Relaxed surfaces of BaSr2Au8Sn3 (Pnnm)

Miller indices refer to the conventional cell with roughly a = 14.4 Å, b = 9.8 Å, c = 4.7 Å. A slab's termination, or an adsorbate's site, needn't be the most stable one. Unless it was free, the lattice is the bulk crystal's, which may come from another functional.

A (100) slab (16 Au, 2 Ba, 6 Sn and 4 Sr atoms), relaxed in r2SCAN:
28
Lattice="4.7244 0 0 0 9.6823 0 0 0 28.7004" pbc="T T F"
Sr 0 0.15 8.027
Sn 0 6.342 8.015
Au 0 3.686 8.607
Au 2.362 7.662 8.692
Au 2.362 2.11 8.937
Au 0 7.59 10.622
Ba 2.362 4.931 10.67
Sn 2.362 9.584 10.727
Au 0 1.756 10.794
Au 2.362 2.128 12.594
Au 2.362 7.646 12.748
Au 0 6.073 13.044
Sn 0 3.342 13.206
Sr 0 9.619 13.548
Sr 2.362 4.778 15.152
Sn 2.362 8.183 15.494
Au 2.362 1.232 15.656
Au 0 2.805 15.952
Au 0 6.969 16.107
Au 2.362 6.597 17.906
Ba 0 0.09 18.031
Sn 0 4.743 17.974
Au 2.362 2.749 18.078
Au 0 6.951 19.763
Au 0 2.82 20.008
Au 2.362 8.527 20.093
Sn 2.362 1.501 20.686
Sr 2.362 4.991 20.674

A (100) slab with CO2H added as an adsorbate (32 Au, 4 Ba, 1 C, 1 H, 2 O, 12 Sn and 8 Sr atoms), relaxed in r2SCAN with the first 28 atoms held:
60
Lattice="9.4489 0 0 0 9.6823 0 0 0 28.7004" pbc="T T F"
Sr 0 0.15 6.777
Sr 4.724 0.15 6.777
Sn 0 6.342 6.765
Sn 4.724 6.342 6.765
Au 0 3.686 7.357
Au 4.724 3.686 7.357
Au 2.362 7.662 7.442
Au 7.087 7.662 7.442
Au 2.362 2.11 7.687
Au 7.087 2.11 7.687
Ba 2.362 4.931 9.42
Ba 7.087 4.931 9.42
Au 0 7.59 9.372
Au 4.724 7.59 9.372
Au 0 1.756 9.544
Au 4.724 1.756 9.544
Sn 2.362 9.584 9.477
Sn 7.087 9.584 9.477
Au 2.362 2.128 11.344
Au 7.087 2.128 11.344
Au 2.362 7.646 11.498
Au 7.087 7.646 11.498
Au 0 6.073 11.794
Au 4.724 6.073 11.794
Sn 0 3.342 11.956
Sn 4.724 3.342 11.956
Sr 0 9.619 12.298
Sr 4.724 9.619 12.298
Sr 2.363 4.762 13.911
Sr 7.089 4.761 13.899
Sn 2.401 8.154 14.242
Sn 7.016 8.143 14.256
Au 2.342 1.207 14.425
Au 7.111 1.204 14.433
Au 4.715 2.758 14.646
Au 0.001 2.796 14.742
Au 9.438 6.979 14.728
Au 4.692 6.875 15.005
Ba 4.752 0.134 16.732
Sn 4.799 4.613 16.701
Sn 0.013 4.842 16.714
Au 7.241 6.632 16.717
Au 2.22 6.733 16.74
Ba 0.041 0.013 16.784
Au 2.407 2.768 16.836
Au 7.159 2.777 16.842
Au 4.786 6.874 18.351
Au 0.088 2.821 18.673
Au 4.823 2.77 18.794
Au 0.235 6.839 18.761
Au 6.992 8.604 18.751
Au 2.572 8.592 18.882
Sn 2.425 1.526 19.487
Sn 7.2 1.52 19.458
Sr 2.519 4.918 19.468
Sr 7.176 5.008 19.583
C 9.055 7.098 20.747
H 0.714 8.614 20.88
O 8.269 6.35 21.335
O 0.12 8.105 21.461

A (100) slab with CO2H added as an adsorbate (32 Au, 4 Ba, 1 C, 1 H, 2 O, 12 Sn and 8 Sr atoms), relaxed in r2SCAN with the first 28 atoms held:
60
Lattice="9.4489 0 0 0 9.6823 0 0 0 28.7004" pbc="T T F"
Sr 0 0.15 6.777
Sr 4.724 0.15 6.777
Sn 0 6.342 6.765
Sn 4.724 6.342 6.765
Au 0 3.686 7.357
Au 4.724 3.686 7.357
Au 2.362 7.662 7.442
Au 7.087 7.662 7.442
Au 2.362 2.11 7.687
Au 7.087 2.11 7.687
Ba 2.362 4.931 9.42
Ba 7.087 4.931 9.42
Au 0 7.59 9.372
Au 4.724 7.59 9.372
Au 0 1.756 9.544
Au 4.724 1.756 9.544
Sn 2.362 9.584 9.477
Sn 7.087 9.584 9.477
Au 2.362 2.128 11.344
Au 7.087 2.128 11.344
Au 2.362 7.646 11.498
Au 7.087 7.646 11.498
Au 0 6.073 11.794
Au 4.724 6.073 11.794
Sn 0 3.342 11.956
Sn 4.724 3.342 11.956
Sr 0 9.619 12.298
Sr 4.724 9.619 12.298
Sr 2.366 4.754 13.909
Sr 7.081 4.756 13.908
Sn 2.415 8.146 14.248
Sn 7.017 8.137 14.26
Au 7.105 1.193 14.449
Au 2.343 1.2 14.452
Au 4.723 2.745 14.648
Au 9.445 2.778 14.722
Au 9.444 6.967 14.699
Au 4.708 6.859 15.021
Sn 4.745 4.599 16.709
Sn 0.002 4.808 16.685
Au 2.194 6.724 16.725
Au 7.283 6.687 16.734
Ba 0.018 0.006 16.784
Ba 4.733 0.119 16.761
Au 2.379 2.791 16.854
Au 7.119 2.788 16.851
Au 4.754 6.878 18.352
Au 0.043 2.814 18.675
Au 4.772 2.752 18.815
Au 0.154 6.755 18.754
Au 2.475 8.588 18.834
Au 7.024 8.58 18.796
Sn 2.371 1.519 19.486
Sn 7.165 1.512 19.471
Sr 2.499 4.957 19.537
Sr 7.058 4.992 19.534
C 9.361 6.305 20.803
O 8.335 6.047 21.428
O 1.101 6.128 21.505
H 0.859 5.863 22.412

A (100) slab with CO2H added as an adsorbate (32 Au, 4 Ba, 1 C, 1 H, 2 O, 12 Sn and 8 Sr atoms), relaxed in r2SCAN with the first 28 atoms held:
60
Lattice="9.4489 0 0 0 9.6823 0 0 0 28.7004" pbc="T T F"
Sr 0 0.15 6.777
Sr 4.724 0.15 6.777
Sn 0 6.342 6.765
Sn 4.724 6.342 6.765
Au 0 3.686 7.357
Au 4.724 3.686 7.357
Au 2.362 7.662 7.442
Au 7.087 7.662 7.442
Au 2.362 2.11 7.687
Au 7.087 2.11 7.687
Ba 2.362 4.931 9.42
Ba 7.087 4.931 9.42
Au 0 7.59 9.372
Au 4.724 7.59 9.372
Au 0 1.756 9.544
Au 4.724 1.756 9.544
Sn 2.362 9.584 9.477
Sn 7.087 9.584 9.477
Au 2.362 2.128 11.344
Au 7.087 2.128 11.344
Au 2.362 7.646 11.498
Au 7.087 7.646 11.498
Au 0 6.073 11.794
Au 4.724 6.073 11.794
Sn 0 3.342 11.956
Sn 4.724 3.342 11.956
Sr 0 9.619 12.298
Sr 4.724 9.619 12.298
Sr 2.347 4.784 13.906
Sr 7.103 4.784 13.907
Sn 2.357 8.176 14.238
Sn 7.093 8.176 14.241
Au 2.376 1.233 14.383
Au 7.074 1.233 14.385
Au 4.725 2.806 14.708
Au 0.003 2.859 14.677
Au 4.726 6.959 14.832
Au 0 7.029 14.967
Au 2.427 6.58 16.619
Au 7.02 6.58 16.627
Ba 4.722 0.035 16.792
Ba 9.448 0.265 16.816
Au 2.505 2.799 16.776
Au 6.934 2.796 16.782
Sn 4.726 4.798 16.757
Sn 9.436 4.092 17.139
Au 0 6.785 18.023
Au 4.72 6.984 18.614
Au 7.18 8.515 18.744
Au 4.722 2.76 18.755
Au 2.258 8.504 18.75
Sn 2.327 1.489 19.331
Sn 7.125 1.5 19.333
Sr 2.399 5.023 19.537
Sr 7.038 5.041 19.585
Au 0.017 2.857 19.836
C 9.346 4.452 21.281
O 8.336 4.999 21.721
O 1.098 4.918 21.818
H 0.869 5.601 22.477

A (100) slab (32 Au, 4 Ba, 12 Sn and 8 Sr atoms), relaxed in r2SCAN with the first 28 atoms held:
56
Lattice="9.4489 0 0 0 9.6823 0 0 0 28.7004" pbc="T T F"
Sr 0 0.15 6.777
Sr 4.724 0.15 6.777
Sn 0 6.342 6.765
Sn 4.724 6.342 6.765
Au 0 3.686 7.357
Au 4.724 3.686 7.357
Au 2.362 7.662 7.442
Au 7.087 7.662 7.442
Au 2.362 2.11 7.687
Au 7.087 2.11 7.687
Ba 2.362 4.931 9.42
Ba 7.087 4.931 9.42
Au 0 7.59 9.372
Au 4.724 7.59 9.372
Au 0 1.756 9.544
Au 4.724 1.756 9.544
Sn 2.362 9.584 9.477
Sn 7.087 9.584 9.477
Au 2.362 2.128 11.344
Au 7.087 2.128 11.344
Au 2.362 7.646 11.498
Au 7.087 7.646 11.498
Au 0 6.073 11.794
Au 4.724 6.073 11.794
Sn 0 3.342 11.956
Sn 4.724 3.342 11.956
Sr 0 9.619 12.298
Sr 4.724 9.619 12.298
Sr 2.361 4.782 13.9
Sr 7.086 4.783 13.901
Sn 2.362 8.183 14.241
Sn 7.087 8.183 14.24
Au 2.36 1.237 14.402
Au 7.086 1.237 14.403
Au 4.722 2.813 14.693
Au 9.446 2.815 14.695
Au 0 6.974 14.88
Au 4.725 6.973 14.876
Sn 0.003 4.725 16.728
Sn 4.726 4.723 16.725
Au 2.364 6.6 16.659
Au 7.089 6.604 16.661
Ba 0.001 0.112 16.784
Ba 4.727 0.111 16.782
Au 2.366 2.744 16.833
Au 7.09 2.745 16.834
Au 0.003 6.964 18.483
Au 4.728 6.961 18.477
Au 0.004 2.843 18.79
Au 4.728 2.844 18.789
Au 2.369 8.533 18.856
Au 7.088 8.535 18.861
Sn 2.366 1.508 19.442
Sn 7.089 1.51 19.444
Sr 2.364 5.004 19.436
Sr 7.091 5.006 19.435
